Relaxed crystal structures

RbCaAs (P4/nmm), relaxed in HSE06+D3:
{"group": "P4/nmm", "origin": 2, "cell": {"a": 5.018, "c": 7.799}, "sites": [["Ca", "2a", 0.75, 0.25, 0], ["Rb", "2c", 0.25, 0.25, 0.6267], ["As", "2c", 0.25, 0.25, 0.1917]]}

Rb2LiAlAs2 (Pmmn), relaxed in HSE06+D3:
{"group": "Pmmn", "origin": 2, "cell": {"a": 4.174, "b": 10.501, "c": 7.481}, "sites": [["Al", "2a", 0.25, 0.25, 0.0985], ["As", "2a", 0.25, 0.25, 0.4088], ["Li", "2b", 0.25, 0.75, 0.4259], ["As", "2b", 0.25, 0.75, 0.0784], ["Rb", "4e", 0.25, 0.0068, 0.7349]]}
